Relaxed crystal structures

LiAl(SO4)2 (P-4), relaxed in r2SCAN:
{"group": "P-4", "cell": {"a": 4.812, "c": 7.577}, "sites": [["Al", "1a", 0, 0, 0], ["Li", "1d", 0.5, 0.5, 0.5], ["S", "2g", 0, 0.5, 0.2424], ["O", "4h", 0.1276, 0.2842, 0.1201], ["O", "4h", 0.219, 0.6296, 0.3419]]}

LiAl(SO4)2 (C2), relaxed in r2SCAN:
{"group": "C2", "cell": {"a": 6.901, "b": 7.283, "c": 6.93, "beta": 89.95}, "sites": [["Al", "2a", 0, 0, 0], ["Li", "2b", 0, 0.4792, 0.5], ["S", "4c", 0.7324, 0.238, 0.2513], ["O", "4c", 0.9133, 0.1363, 0.1885], ["O", "4c", 0.6938, 0.3676, 0.0835], ["O", "4c", 0.5718, 0.1126, 0.2701], ["O", "4c", 0.7779, 0.3411, 0.4223]]}

NaAl(SO4)2 (C2), relaxed in r2SCAN:
{"group": "C2", "cell": {"a": 7.071, "b": 7.109, "c": 7.738, "beta": 91.98}, "sites": [["Al", "2a", 0, 0, 0], ["Na", "2b", 0, 0.5047, 0.5], ["S", "4c", 0.7318, 0.2235, 0.223], ["O", "4c", 0.9166, 0.136, 0.1693], ["O", "4c", 0.6902, 0.3659, 0.08], ["O", "4c", 0.5839, 0.084, 0.224], ["O", "4c", 0.7654, 0.3182, 0.3858]]}

LiAl(SO4)2 (P1), relaxed in r2SCAN:
{"group": "P1", "cell": {"a": 4.819, "b": 4.91, "c": 6.801, "alpha": 84.27, "beta": 88.93, "gamma": 123.08}, "sites": [["Al", "1a", 0, 0, 0], ["Li", "1a", 0.7962, -0.0011, 0.5051], ["S", "1a", 0.7361, 0.3954, 0.7738], ["S", "1a", 0.267, 0.6036, 0.224], ["O", "1a", 0.6542, 0.2984, 0.5791], ["O", "1a", 0.8878, 0.7573, 0.7688], ["O", "1a", 0.4468, 0.2227, 0.922], ["O", "1a", 0.9857, 0.3274, 0.844], ["O", "1a", 0.0268, 0.6896, 0.1649], ["O", "1a", 0.5474, 0.7631, 0.0704], ["O", "1a", 0.087, 0.2379, 0.228], ["O", "1a", 0.3712, 0.6862, 0.4185]]}

LiAl(SO4)2 (C2), relaxed in r2SCAN:
{"group": "C2", "cell": {"a": 6.944, "b": 6.831, "c": 6.861, "beta": 89.5}, "sites": [["Al", "2a", 0, 0, 0], ["Li", "2b", 0, 0.3646, 0.5], ["S", "4c", 0.1765, 0.6747, 0.2494], ["O", "4c", 0.0623, 0.8568, 0.2007], ["O", "4c", 0.3096, 0.6516, 0.0734], ["O", "4c", 0.048, 0.5094, 0.2613], ["O", "4c", 0.2856, 0.7095, 0.4231]]}

LiAl(SO4)2 (P-4), relaxed in PBE0:
{"group": "P-4", "cell": {"a": 4.912, "c": 7.606}, "sites": [["Al", "1a", 0, 0, 0], ["Li", "1d", 0.5, 0.5, 0.5], ["S", "2g", 0, 0.5, 0.241], ["O", "4h", 0.112, 0.2829, 0.1199], ["O", "4h", 0.2203, 0.6135, 0.34]]}

LiAl(SO4)2 (Cm), relaxed in PBE0:
{"group": "Cm", "cell": {"a": 7.952, "b": 5.025, "c": 7.647, "beta": 102.23}, "sites": [["Li", "2a", 0, 0, 0], ["Al", "2a", 0.058, 0, 0.4125], ["S", "2a", 0.3631, 0, 0.1995], ["S", "2a", 0.7444, 0, 0.6064], ["O", "2a", 0.2482, 0, 0.0268], ["O", "2a", 0.271, 0, 0.3462], ["O", "2a", 0.8443, 0, 0.4648], ["O", "2a", 0.8502, 0, 0.7829], ["O", "4b", 0.1319, 0.2637, 0.58], ["O", "4b", 0.4762, 0.2401, 0.2183]]}

LiAl(SO4)2 (Cm), relaxed in r2SCAN:
{"group": "Cm", "cell": {"a": 7.866, "b": 5.04, "c": 7.28, "beta": 99.14}, "sites": [["Li", "2a", 0, 0, 0], ["Al", "2a", 0.0393, 0, 0.4265], ["S", "2a", 0.3579, 0, 0.2076], ["S", "2a", 0.7143, 0, 0.627], ["O", "2a", 0.2488, 0, 0.0286], ["O", "2a", 0.2602, 0, 0.3639], ["O", "2a", 0.8175, 0, 0.4739], ["O", "2a", 0.8171, 0, 0.8085], ["O", "4b", 0.1009, 0.2632, 0.6036], ["O", "4b", 0.4721, 0.2402, 0.2258]]}

TlAl(SO4)2 (R-3m), relaxed in r2SCAN:
{"group": "R-3m", "cell": {"a": 4.995, "c": 23.728}, "sites": [["Tl", "3a", 0, 0, 0], ["Al", "3b", 0, 0, 0.5], ["S", "6c", 0, 0, 0.2346], ["O", "6c", 0, 0, 0.2958], ["O", "18h", 0.1604, 0.8396, 0.2139]]}

LiAl(SO4)2 (P3), relaxed in r2SCAN:
{"group": "P3", "cell": {"a": 5.019, "c": 8.855}, "sites": [["Al", "1a", 0, 0, 0], ["Li", "1b", "1/3", "2/3", 0.5339], ["S", "1b", "1/3", "2/3", 0.1409], ["S", "1a", 0, 0, 0.6351], ["O", "1b", "1/3", "2/3", 0.3003], ["O", "1a", 0, 0, 0.8132], ["O", "3d", 0.2683, 0.3649, 0.0762], ["O", "3d", 0.2726, 0.2845, 0.593]]}
